Relaxed surfaces of AlTi3N4 (Pm-3m)

Miller indices refer to the conventional cell with roughly a = 4.2 Å. A slab's termination, or an adsorbate's site, needn't be the most stable one. Unless it was free, the lattice is the bulk crystal's, which may come from another functional.

A (100) slab (3 Al, 12 N and 9 Ti atoms), relaxed in r2SCAN with the first 8 atoms held:
24
Lattice="4.2012 0 0 0 4.2012 0 0 0 25.203" pbc="T T F"
Al 0 0 11.551
N 2.101 0 11.551
N 0 2.101 11.551
Ti 2.101 2.101 11.551
N 0 0 13.652
Ti 2.101 0 13.652
Ti 0 2.101 13.652
N 2.101 2.101 13.652
N 2.101 0 7.303
N 0 2.101 7.303
Al 0 0 7.432
Ti 2.101 2.101 7.489
N 2.101 2.101 9.449
N 0 0 9.473
Ti 2.101 0 9.465
Ti 0 2.101 9.465
Al 0 0 15.715
N 2.101 0 15.742
N 0 2.101 15.742
Ti 2.101 2.101 15.733
N 0 0 17.701
Ti 2.101 0 17.731
Ti 0 2.101 17.731
N 2.101 2.101 17.997
